Relaxed surfaces of GaAs3 (R3m)

Miller indices refer to the conventional cell with roughly a = 3.8 Å, c = 22.9 Å. A slab's termination, or an adsorbate's site, needn't be the most stable one. Unless it was free, the lattice is the bulk crystal's, which may come from another functional.

A (01-15) slab (18 As and 6 Ga atoms), relaxed in r2SCAN+rVV10 with the first 12 atoms held:
24
Lattice="3.8437 0 0 1.9218 9.1983 0 0 0 30.1585" pbc="T T F"
As 3.844 1.003 12.28
As 1.922 6.748 12.451
As 3.844 5.063 12.568
Ga 1.922 1.005 13.672
As 3.844 8.194 14.935
As 3.844 4.74 15.106
As 1.922 3.056 15.223
Ga 1.922 8.195 16.328
As 1.922 6.186 17.59
As 1.922 2.732 17.761
As 3.844 1.048 17.878
Ga 3.844 6.188 18.983
As 3.844 6.063 7.236
Ga 1.922 4.851 8.264
As 3.844 7.883 8.976
As 1.922 2.713 9.305
As 1.922 6.666 10.009
Ga 3.844 2.869 10.761
As 3.844 0.857 20.329
As 3.844 8.439 20.387
As 3.844 4.413 20.692
Ga 1.922 5.435 21.657
As 3.844 8.521 22.858
As 1.922 7.032 23.473

A (0001) slab (6 As and 2 Ga atoms), relaxed in r2SCAN+rVV10 with the first 4 atoms held:
8
Lattice="3.8437 0 0 -1.9218 3.3287 0 0 0 25.962" pbc="T T F"
As 0 2.219 10.382
As 0 0 11.655
As 0 2.219 14.307
Ga 1.922 1.11 15.148
As 0 0 6.904
Ga 0 2.219 7.766
As 1.922 1.11 17.737
As 0 2.219 18.973

A (0 1 -1 11) slab (21 As and 7 Ga atoms), relaxed in r2SCAN+rVV10 with the first 13 atoms held:
28
Lattice="3.8437 0 0 1.9218 14.2408 0 0 0 28.2452" pbc="T T F"
Ga 3.844 11.259 11.692
As 3.844 8.924 12.115
As 3.844 1.196 12.181
As 1.922 2.802 12.7
Ga 1.922 8.406 13.407
As 1.922 6.071 13.83
As 3.844 12.583 13.896
As 1.922 14.19 14.415
Ga 3.844 5.553 15.122
As 3.844 3.218 15.545
As 1.922 9.73 15.611
As 3.844 11.337 16.13
Ga 1.922 2.7 16.837
As 3.844 4.195 7.647
Ga 1.922 2.673 8.12
As 1.922 0.302 8.264
Ga 1.922 14.115 9.664
As 3.844 5.204 9.956
As 1.922 3.679 10.421
As 1.922 11.86 10.43
As 3.844 7.108 17.225
As 1.922 8.62 17.823
As 1.922 0.472 17.875
As 1.922 4.455 18.916
Ga 3.844 1.147 19.108
As 3.844 5.992 19.423
As 3.844 2.086 21.336
As 1.922 3.697 21.272

A (01-18) slab (21 As and 7 Ga atoms), relaxed in r2SCAN+rVV10 with the first 16 atoms held:
28
Lattice="3.8437 0 0 0 11.5163 0 0 0 30.2754" pbc="T T F"
As 0 10.393 11.211
As 0 2.761 12.428
Ga 1.922 10.074 12.567
As 1.922 4.428 12.702
As 1.922 7.828 13.332
As 1.922 0.196 14.548
Ga 0 7.508 14.687
As 0 1.862 14.823
As 0 5.262 15.453
As 0 9.146 16.669
Ga 1.922 4.942 16.808
As 1.922 10.812 16.943
As 1.922 2.696 17.574
As 1.922 6.58 18.79
Ga 0 2.377 18.929
As 0 8.247 19.064
As 0 4.992 7.493
Ga 1.922 3.563 8.206
As 1.922 1.242 8.699
As 0 6.364 9.605
Ga 0 1.023 10.151
As 1.922 4.935 10.313
As 0 0.258 20.194
As 0 4.283 20.829
As 1.922 5.862 21.136
Ga 1.922 1.039 21.361
As 0 3.779 23.251
As 1.922 2.188 23.489
